Relaxed structures: Pnma PtSi(011) on P4/mmm NbIr(101)

2 cells of PtSi(011) on 6 of NbIr(101), with [100] along [010]; the film is strained by +3.7% and +1.7% in the plane and −2.1% along its normal. The learned potential PET-MAD placed the film on the substrate, for up to three pairs of terminations. DFT then relaxed up to 6 Å on each side of the interface, with the rest of the substrate held and the rest of the film rigid, and the same atoms of each slab alone.

The interface (36 Ir, 36 Nb, 32 Pt and 32 Si atoms), relaxed in r2SCAN+rVV10:
136
Lattice="5.7058 0 0 0 14.3923 0 0 0 38.4" pbc="T T F"
Nb 0.001 0.374 7.211
Nb 2.853 0.374 7.211
Nb 0.001 5.172 7.211
Nb 2.853 5.172 7.211
Nb 0.001 9.969 7.211
Nb 2.853 9.969 7.211
Ir 1.431 2.772 7.403
Ir 4.284 2.772 7.403
Ir 1.431 7.569 7.403
Ir 4.284 7.569 7.403
Ir 1.431 12.367 7.403
Ir 4.284 12.367 7.403
Ir 1.426 0.454 9.432
Ir 4.279 0.454 9.432
Ir 1.426 5.251 9.432
Ir 4.279 5.251 9.432
Ir 1.426 10.049 9.432
Ir 4.279 10.049 9.432
Nb 2.852 2.817 9.655
Nb 5.705 2.817 9.655
Nb 2.852 7.615 9.655
Nb 5.705 7.615 9.655
Nb 2.852 12.412 9.655
Nb 5.705 12.412 9.655
Ir 1.426 2.107 11.876
Ir 4.279 2.107 11.876
Nb 0 4.505 11.876
Nb 2.853 4.505 11.876
Ir 1.426 6.904 11.876
Ir 4.279 6.904 11.876
Nb 0 9.303 11.876
Nb 2.853 9.303 11.876
Ir 1.426 11.701 11.876
Ir 4.279 11.701 11.876
Nb 0 14.1 11.876
Nb 2.853 14.1 11.876
Nb 0 1.404 14.17
Nb 2.853 1.404 14.17
Ir 1.426 3.803 14.17
Ir 4.279 3.803 14.17
Nb 0 6.202 14.17
Nb 2.853 6.202 14.17
Ir 1.426 8.601 14.17
Ir 4.279 8.601 14.17
Nb 0 10.999 14.17
Nb 2.853 10.999 14.17
Ir 1.426 13.398 14.17
Ir 4.279 13.398 14.17
Ir 1.364 5.427 16.44
Nb 5.655 7.885 16.431
Nb 2.871 12.624 16.447
Nb 0.037 12.706 16.449
Ir 1.429 0.67 16.505
Ir 4.308 0.677 16.479
Nb 2.86 3.04 16.502
Nb 0.001 3.057 16.526
Ir 4.273 5.456 16.483
Nb 2.805 7.849 16.481
Ir 1.416 10.261 16.451
Ir 4.302 10.259 16.478
Nb 2.739 4.937 18.593
Ir 1.278 7.152 18.643
Nb 2.927 14.224 18.621
Nb 2.872 9.57 18.661
Ir 1.437 11.906 18.708
Ir 4.401 11.969 18.679
Ir 1.409 2.364 18.814
Ir 4.267 2.353 18.769
Ir 4.248 7.223 18.768
Nb 0.025 9.576 18.834
Nb 0.046 0.009 18.882
Nb 5.627 4.734 18.911
Si 2.495 7.641 20.535
Si 3.089 11.37 20.528
Si 3.343 3.708 20.644
Si 2.234 0.892 20.676
Pt 1.435 5.638 21.289
Pt 4.286 9.029 21.321
Pt 1.419 13.018 21.284
Pt 4.303 13.301 21.365
Pt 4.293 6.017 21.45
Pt 1.414 9.857 21.535
Pt 4.274 1.752 21.63
Pt 1.35 2.795 21.715
Si 5.286 11.247 22.218
Si 0.358 7.627 22.267
Si 5.211 4.056 22.431
Si 0.394 0.464 22.453
Si 3.166 9.47 23.444
Si 2.419 5.857 23.475
Si 2.413 13.058 23.475
Si 3.115 2.288 23.622
Pt 4.179 0.147 24.29
Pt 4.151 7.346 24.297
Pt 1.424 10.927 24.326
Pt 1.367 3.771 24.37
Pt 1.289 7.964 24.54
Pt 4.287 11.552 24.461
Pt 4.242 4.373 24.626
Pt 1.329 0.736 24.673
Si 5.247 9.446 25.338
Si 5.26 2.228 25.398
Si 0.323 5.857 25.366
Si 0.319 12.986 25.358
Si 3.217 0.392 26.517
Si 2.393 3.995 26.508
Si 3.217 7.588 26.517
Si 2.393 11.192 26.508
Pt 1.436 1.871 27.344
Pt 1.436 9.068 27.344
Pt 4.171 5.455 27.362
Pt 4.171 12.651 27.362
Pt 4.261 2.48 27.548
Pt 1.349 6.092 27.532
Pt 4.261 9.676 27.548
Pt 1.349 13.288 27.532
Si 5.291 0.366 28.369
Si 0.319 3.97 28.365
Si 5.291 7.562 28.369
Si 0.319 11.166 28.365
Si 2.438 2.207 29.603
Si 3.168 5.803 29.607
Si 2.438 9.403 29.603
Si 3.168 12.999 29.607
Pt 1.329 0.091 30.251
Pt 4.273 3.687 30.263
Pt 1.329 7.287 30.251
Pt 4.273 10.883 30.263
Pt 4.24 0.72 30.478
Pt 1.364 4.321 30.471
Pt 4.24 7.916 30.478
Pt 1.364 11.517 30.471
Si 0.355 2.195 31.217
Si 5.254 5.789 31.218
Si 0.355 9.391 31.217
Si 5.254 12.985 31.218

The strained slab of Pnma PtSi(011) alone (32 Pt and 32 Si atoms), relaxed in r2SCAN+rVV10:
64
Lattice="5.7058 0 0 0 14.3923 0 0 0 24" pbc="T T F"
Si 2.434 0.359 6.594
Si 3.134 3.958 6.597
Si 2.434 7.556 6.594
Si 3.134 11.154 6.597
Pt 4.181 1.835 7.527
Pt 1.385 5.433 7.525
Pt 4.181 9.031 7.527
Pt 1.385 12.629 7.525
Pt 1.396 2.537 7.73
Pt 4.171 6.134 7.734
Pt 1.396 9.733 7.731
Pt 4.171 13.33 7.734
Si 0.345 0.391 8.246
Si 0.345 7.587 8.245
Si 5.223 3.989 8.251
Si 5.222 11.185 8.251
Si 3.117 2.27 9.575
Si 2.449 5.871 9.572
Si 3.117 9.466 9.575
Si 2.449 13.067 9.572
Pt 4.16 0.175 10.43
Pt 1.404 3.778 10.42
Pt 4.16 7.371 10.43
Pt 1.404 10.974 10.42
Pt 1.277 0.779 10.541
Pt 1.277 7.976 10.541
Pt 4.286 4.373 10.553
Pt 4.286 11.569 10.553
Si 5.241 2.259 11.407
Si 0.325 5.86 11.399
Si 5.241 9.455 11.407
Si 0.325 13.056 11.399
Si 3.196 0.41 12.57
Si 2.372 4.013 12.561
Si 3.196 7.606 12.57
Si 2.372 11.209 12.561
Pt 1.415 1.889 13.397
Pt 4.15 5.472 13.415
Pt 1.415 9.085 13.397
Pt 4.15 12.669 13.415
Pt 4.24 2.498 13.601
Pt 1.328 6.11 13.585
Pt 4.24 9.694 13.601
Pt 1.328 13.306 13.585
Si 5.27 0.384 14.422
Si 0.298 3.988 14.418
Si 5.27 7.58 14.422
Si 0.298 11.184 14.418
Si 2.417 2.224 15.656
Si 3.147 5.821 15.66
Si 2.417 9.421 15.656
Si 3.147 13.017 15.66
Pt 1.308 0.109 16.305
Pt 4.252 3.704 16.316
Pt 1.308 7.305 16.305
Pt 4.252 10.901 16.316
Pt 4.219 0.738 16.532
Pt 1.343 4.339 16.524
Pt 4.219 7.934 16.532
Pt 1.343 11.535 16.524
Si 0.334 2.212 17.27
Si 5.233 5.807 17.271
Si 0.334 9.409 17.27
Si 5.233 13.003 17.271
